Relaxed structures from a DFT study of the Σ27 (552)[1-10] symmetric tilt grain boundary in bcc Mo

They can include metastable forms and reference structures, such as a clean host or a free molecule. Learned potentials proposed many of the starting structures, and made any amorphous part.

One form of the boundary (Mo60), relaxed in r2SCAN:
60
Lattice="4.4559 0 0 0 8.186 0 0 0 26.2489" pbc="T T T"
Mo 0 5.976 0.172
Mo 2.228 4.463 0.62
Mo 0 2.958 1.092
Mo 2.228 1.476 1.444
Mo 0 8.089 1.878
Mo 2.228 6.588 2.264
Mo 0 5.137 2.659
Mo 2.228 3.565 3.352
Mo 0 1.983 3.693
Mo 2.228 0.439 3.766
Mo 0 4.532 5.003
Mo 2.228 6.076 5.076
Mo 0 7.657 5.417
Mo 2.228 1.045 6.111
Mo 0 2.495 6.506
Mo 2.228 3.996 6.892
Mo 0 5.569 7.325
Mo 2.228 7.051 7.678
Mo 0 0.37 8.15
Mo 2.228 1.883 8.598
Mo 0 3.409 9.045
Mo 2.228 4.925 9.454
Mo 0 6.443 9.854
Mo 2.228 7.948 10.299
Mo 0 1.282 10.739
Mo 2.228 2.811 11.155
Mo 0 4.33 11.595
Mo 2.228 5.836 12.04
Mo 0 7.354 12.44
Mo 2.228 0.684 12.849
Mo 0 2.21 13.296
Mo 2.228 3.723 13.744
Mo 0 5.228 14.216
Mo 2.228 6.71 14.569
Mo 0 0.097 15.002
Mo 2.228 1.598 15.388
Mo 0 3.048 15.783
Mo 2.228 4.621 16.477
Mo 0 6.203 16.818
Mo 2.228 7.747 16.891
Mo 0 3.654 18.127
Mo 2.228 2.11 18.201
Mo 0 0.528 18.542
Mo 2.228 7.141 19.235
Mo 0 5.691 19.63
Mo 2.228 4.19 20.016
Mo 0 2.617 20.45
Mo 2.228 1.135 20.802
Mo 0 7.816 21.274
Mo 2.228 6.303 21.722
Mo 0 4.777 22.169
Mo 2.228 3.261 22.578
Mo 0 1.743 22.979
Mo 2.228 0.238 23.423
Mo 0 6.904 23.864
Mo 2.228 5.375 24.279
Mo 0 3.855 24.72
Mo 2.228 2.35 25.164
Mo 0 0.832 25.565
Mo 2.228 7.502 25.974

One form of the boundary (Mo56), relaxed in r2SCAN:
{"group": "Pnma", "cell": {"a": 24.559, "b": 4.456, "c": 8.186}, "sites": [["Mo", "4c", 0.0091, 0.75, 0.9072], ["Mo", "4c", 0.0271, 0.25, 0.7223], ["Mo", "4c", 0.0436, 0.75, 0.5361], ["Mo", "4c", 0.0599, 0.25, 0.3504], ["Mo", "4c", 0.078, 0.75, 0.1652], ["Mo", "4c", 0.0962, 0.25, 0.9806], ["Mo", "4c", 0.1158, 0.75, 0.7962], ["Mo", "4c", 0.1305, 0.25, 0.6154], ["Mo", "4c", 0.1475, 0.75, 0.4229], ["Mo", "4c", 0.1633, 0.25, 0.2393], ["Mo", "4c", 0.1799, 0.75, 0.0612], ["Mo", "4c", 0.2071, 0.25, 0.8697], ["Mo", "4c", 0.222, 0.75, 0.6764], ["Mo", "4c", 0.2246, 0.25, 0.4876]]}

One form of the boundary (Mo122), relaxed in r2SCAN:
122
Lattice="8.9117 0 0 0 8.186 0 0 0 26.5355" pbc="T T T"
Mo 1.106 4.726 0.159
Mo 5.575 4.728 0.164
Mo 3.339 3.205 0.586
Mo 7.798 3.2 0.636
Mo 1.102 1.683 1.048
Mo 5.579 1.682 1.047
Mo 3.341 0.212 1.431
Mo 7.798 0.204 1.459
Mo 1.114 6.816 1.969
Mo 5.567 6.816 1.975
Mo 3.339 5.3 2.217
Mo 7.797 5.311 2.266
Mo 1.189 3.723 2.708
Mo 5.493 3.72 2.713
Mo 3.341 2.314 3.339
Mo 7.799 2.452 3.446
Mo 1.085 0.897 3.563
Mo 5.601 0.898 3.564
Mo 3.34 7.347 3.871
Mo 7.8 7.353 3.938
Mo 0.28 5.026 4.645
Mo 6.422 5.027 4.647
Mo 3.352 4.998 4.817
Mo 1.223 7.327 5.435
Mo 5.462 7.33 5.432
Mo 3.344 0.902 5.764
Mo 7.798 0.882 5.777
Mo 1.122 2.346 5.956
Mo 5.565 2.35 5.953
Mo 7.804 3.694 6.585
Mo 3.342 3.659 6.789
Mo 1.152 5.256 7.096
Mo 5.536 5.26 7.092
Mo 7.8 6.76 7.285
Mo 3.343 6.792 7.408
Mo 1.111 0.157 7.89
Mo 5.575 0.158 7.889
Mo 3.342 1.622 8.332
Mo 7.801 1.634 8.297
Mo 5.598 3.141 8.747
Mo 1.091 3.14 8.751
Mo 3.345 4.678 9.222
Mo 7.799 4.682 9.164
Mo 1.108 6.195 9.581
Mo 5.578 6.194 9.58
Mo 3.342 7.703 10.027
Mo 7.801 7.699 9.994
Mo 5.577 1.025 10.447
Mo 1.109 1.027 10.452
Mo 3.343 2.542 10.894
Mo 7.8 2.543 10.884
Mo 1.112 4.069 11.312
Mo 5.575 4.065 11.308
Mo 3.336 5.595 11.74
Mo 7.805 5.59 11.725
Mo 1.109 7.099 12.17
Mo 5.578 7.105 12.168
Mo 3.338 0.437 12.603
Mo 7.802 0.433 12.599
Mo 1.114 1.942 13.021
Mo 5.572 1.945 13.014
Mo 3.337 3.458 13.432
Mo 7.806 3.46 13.426
Mo 1.113 4.986 13.904
Mo 5.572 4.981 13.854
Mo 3.333 6.504 14.315
Mo 7.81 6.503 14.316
Mo 1.113 7.982 14.726
Mo 5.571 7.973 14.699
Mo 3.345 1.37 15.242
Mo 7.798 1.37 15.237
Mo 1.114 2.875 15.534
Mo 5.573 2.886 15.484
Mo 3.419 4.466 15.981
Mo 7.723 4.463 15.976
Mo 5.57 5.872 16.607
Mo 1.113 5.734 16.714
Mo 3.311 7.288 16.831
Mo 7.826 7.289 16.83
Mo 5.572 0.839 17.139
Mo 1.112 0.833 17.206
Mo 2.489 3.159 17.915
Mo 8.632 3.16 17.912
Mo 5.56 3.188 18.085
Mo 3.45 0.856 18.7
Mo 7.689 0.859 18.703
Mo 1.114 7.304 19.044
Mo 5.568 7.284 19.031
Mo 3.346 5.836 19.221
Mo 7.79 5.84 19.223
Mo 1.108 4.492 19.853
Mo 5.57 4.527 20.056
Mo 3.376 2.926 20.36
Mo 7.76 2.93 20.364
Mo 1.112 1.426 20.553
Mo 5.569 1.394 20.676
Mo 3.337 8.028 21.157
Mo 7.801 8.029 21.158
Mo 1.111 6.552 21.565
Mo 5.57 6.564 21.6
Mo 3.314 5.045 22.015
Mo 7.821 5.046 22.019
Mo 1.113 3.504 22.431
Mo 5.566 3.508 22.49
Mo 3.333 1.992 22.848
Mo 7.803 1.991 22.849
Mo 1.111 0.487 23.261
Mo 5.57 0.483 23.295
Mo 3.335 7.161 23.715
Mo 7.802 7.159 23.719
Mo 1.112 5.643 24.152
Mo 5.568 5.644 24.161
Mo 3.336 4.121 24.575
Mo 7.8 4.116 24.58
Mo 1.107 2.596 24.993
Mo 5.576 2.591 25.008
Mo 3.334 1.081 25.436
Mo 7.803 1.087 25.438
Mo 5.573 7.749 25.87
Mo 1.109 7.753 25.867
Mo 3.339 6.241 26.282
Mo 7.798 6.244 26.289

One form of the boundary (Mo60), relaxed in r2SCAN:
60
Lattice="4.4559 0 0 0 8.186 0 0 0 26.3112" pbc="T T T"
Mo 1.114 6.345 0.24
Mo 3.342 4.826 0.678
Mo 1.114 3.307 1.1
Mo 3.342 1.784 1.519
Mo 1.114 0.278 1.942
Mo 3.342 6.951 2.398
Mo 1.114 5.453 2.808
Mo 3.342 3.909 3.24
Mo 1.114 2.384 3.639
Mo 3.342 0.864 4.116
Mo 1.114 7.564 4.559
Mo 3.342 6.095 5.006
Mo 1.114 4.615 5.236
Mo 3.342 2.883 5.767
Mo 1.114 1.335 6.128
Mo 1.114 3.606 7.438
Mo 3.342 5.136 7.435
Mo 1.114 6.729 7.494
Mo 3.342 8.183 8.004
Mo 1.114 1.436 8.767
Mo 3.342 3.003 9.198
Mo 1.114 4.638 9.66
Mo 3.342 6.145 9.891
Mo 1.114 7.602 10.325
Mo 3.342 0.917 10.809
Mo 1.114 2.428 11.294
Mo 3.342 3.963 11.707
Mo 1.114 5.499 12.105
Mo 3.342 7.004 12.516
Mo 1.114 0.329 12.976
Mo 3.342 1.841 13.395
Mo 1.114 3.36 13.834
Mo 3.342 4.879 14.256
Mo 1.114 6.402 14.674
Mo 3.342 7.908 15.098
Mo 1.114 1.235 15.554
Mo 3.342 2.733 15.963
Mo 1.114 4.277 16.396
Mo 3.342 5.802 16.794
Mo 1.114 7.322 17.272
Mo 3.342 0.622 17.714
Mo 1.114 2.091 18.162
Mo 3.342 3.571 18.392
Mo 1.114 5.303 18.922
Mo 3.342 6.851 19.284
Mo 3.342 1.457 20.65
Mo 1.114 3.05 20.591
Mo 3.342 4.58 20.593
Mo 1.114 0.003 21.159
Mo 3.342 6.75 21.923
Mo 1.114 5.183 22.353
Mo 3.342 3.548 22.816
Mo 1.114 2.041 23.047
Mo 3.342 0.584 23.48
Mo 1.114 7.269 23.964
Mo 3.342 5.757 24.45
Mo 1.114 4.223 24.862
Mo 3.342 2.687 25.261
Mo 1.114 1.182 25.671
Mo 3.342 7.857 26.132

One form of the boundary (Mo118), relaxed in r2SCAN:
118
Lattice="8.9117 0 0 0 8.186 0 0 0 25.8751" pbc="T T T"
Mo 0 5.572 0.339
Mo 4.456 5.566 0.352
Mo 2.216 4.051 0.766
Mo 6.696 4.051 0.766
Mo 0 2.533 1.208
Mo 4.456 2.537 1.194
Mo 2.214 1.014 1.617
Mo 6.698 1.014 1.617
Mo 0 7.689 2.066
Mo 4.456 7.69 2.056
Mo 2.204 6.175 2.501
Mo 6.708 6.175 2.501
Mo 4.456 4.643 2.902
Mo 0 4.65 2.923
Mo 2.219 3.125 3.332
Mo 6.693 3.125 3.332
Mo 4.456 1.624 3.698
Mo 0 1.617 3.809
Mo 2.183 0.092 4.232
Mo 6.729 0.092 4.232
Mo 4.456 6.759 4.608
Mo 0 6.842 4.744
Mo 2.216 5.318 4.98
Mo 6.696 5.318 4.98
Mo 0 3.707 5.49
Mo 4.456 3.692 5.469
Mo 2.222 2.164 5.868
Mo 6.69 2.164 5.868
Mo 4.456 0.636 6.057
Mo 0 0.677 6.568
Mo 2.203 7.476 7.22
Mo 6.709 7.476 7.22
Mo 2.277 4.365 7.258
Mo 6.635 4.365 7.258
Mo 0 5.868 7.257
Mo 4.456 5.965 7.253
Mo 4.456 0.88 8.4
Mo 2.13 2.187 8.621
Mo 6.782 2.187 8.621
Mo 0 3.757 9.027
Mo 4.456 3.775 9.021
Mo 2.206 5.401 9.501
Mo 6.706 5.401 9.501
Mo 0 6.932 9.729
Mo 4.456 6.863 9.817
Mo 2.178 0.175 10.254
Mo 6.733 0.175 10.254
Mo 0 1.694 10.723
Mo 4.456 1.706 10.768
Mo 2.226 3.208 11.155
Mo 6.685 3.208 11.155
Mo 4.456 4.727 11.573
Mo 0 4.759 11.56
Mo 2.219 6.262 11.974
Mo 6.692 6.262 11.974
Mo 0 7.772 12.416
Mo 4.456 7.769 12.416
Mo 2.227 1.093 12.873
Mo 6.685 1.093 12.873
Mo 0 2.614 13.277
Mo 4.456 2.62 13.29
Mo 2.216 4.135 13.703
Mo 6.696 4.135 13.703
Mo 4.456 5.649 14.132
Mo 0 5.653 14.145
Mo 2.214 7.172 14.554
Mo 6.698 7.172 14.554
Mo 0 0.497 15.004
Mo 4.456 0.496 14.993
Mo 2.204 2.011 15.439
Mo 6.708 2.011 15.439
Mo 4.456 3.543 15.84
Mo 0 3.536 15.861
Mo 2.219 5.061 16.27
Mo 6.693 5.061 16.27
Mo 4.456 6.562 16.635
Mo 0 6.569 16.747
Mo 2.183 8.094 17.169
Mo 6.729 8.094 17.169
Mo 4.456 1.426 17.546
Mo 0 1.344 17.682
Mo 2.216 2.868 17.918
Mo 6.696 2.868 17.918
Mo 0 4.479 18.428
Mo 4.456 4.494 18.407
Mo 2.222 6.022 18.805
Mo 6.69 6.022 18.805
Mo 4.456 7.55 18.995
Mo 0 7.509 19.506
Mo 2.203 0.71 20.158
Mo 6.709 0.71 20.158
Mo 4.456 2.221 20.19
Mo 0 2.318 20.194
Mo 2.277 3.821 20.196
Mo 6.635 3.821 20.196
Mo 4.456 7.306 21.337
Mo 2.13 5.999 21.559
Mo 6.782 5.999 21.559
Mo 0 4.429 21.965
Mo 4.456 4.411 21.958
Mo 2.206 2.785 22.438
Mo 6.706 2.785 22.438
Mo 0 1.254 22.666
Mo 4.456 1.323 22.754
Mo 2.178 8.011 23.192
Mo 6.733 8.011 23.192
Mo 0 6.492 23.661
Mo 4.456 6.48 23.705
Mo 2.226 4.978 24.093
Mo 6.685 4.978 24.093
Mo 0 3.427 24.498
Mo 4.456 3.458 24.51
Mo 2.219 1.923 24.912
Mo 6.692 1.923 24.912
Mo 0 0.414 25.353
Mo 4.456 0.417 25.354
Mo 2.227 7.092 25.81
Mo 6.685 7.092 25.81

The cleaved cell (Mo60), relaxed in r2SCAN:
60
Lattice="4.4559 0 0 0 8.186 0 0 0 39.2489" pbc="T T F"
Mo 0.002 4.732 7.057
Mo 2.23 6.143 7.441
Mo 0.002 7.724 7.834
Mo 2.23 0.986 8.197
Mo 0.002 2.559 8.563
Mo 2.23 3.98 8.911
Mo 0.002 5.542 9.398
Mo 2.23 7.019 9.841
Mo 0.002 0.376 10.255
Mo 2.23 1.868 10.669
Mo 0.002 3.402 11.11
Mo 2.23 4.907 11.548
Mo 0.002 6.439 12.01
Mo 2.23 7.95 12.427
Mo 0.002 1.291 12.852
Mo 2.23 2.808 13.262
Mo 0.002 4.322 13.708
Mo 2.23 5.822 14.163
Mo 0.002 7.346 14.556
Mo 2.23 0.677 14.959
Mo 0.002 2.194 15.398
Mo 2.23 3.706 15.849
Mo 0.002 5.215 16.327
Mo 2.23 6.701 16.684
Mo 0.002 0.085 17.108
Mo 2.23 1.59 17.496
Mo 0.002 3.045 17.896
Mo 2.23 4.614 18.579
Mo 0.002 6.194 18.931
Mo 2.23 7.749 19.013
Mo 0.002 3.656 20.236
Mo 2.23 2.101 20.318
Mo 0.002 0.521 20.67
Mo 2.23 7.138 21.353
Mo 0.002 5.683 21.752
Mo 2.23 4.178 22.141
Mo 0.002 2.608 22.565
Mo 2.23 1.122 22.922
Mo 0.002 7.799 23.4
Mo 2.23 6.287 23.851
Mo 0.002 4.77 24.29
Mo 2.23 3.253 24.693
Mo 0.002 1.73 25.086
Mo 2.23 0.229 25.541
Mo 0.002 6.901 25.987
Mo 2.23 5.384 26.397
Mo 0.002 3.857 26.822
Mo 2.23 2.346 27.239
Mo 0.002 0.814 27.701
Mo 2.23 7.495 28.139
Mo 0.002 5.961 28.58
Mo 2.23 4.469 28.994
Mo 0.002 2.926 29.408
Mo 2.23 1.449 29.851
Mo 0.002 8.073 30.338
Mo 2.23 6.652 30.686
Mo 0.002 5.079 31.052
Mo 2.23 3.631 31.415
Mo 0.002 2.051 31.808
Mo 2.23 0.64 32.192
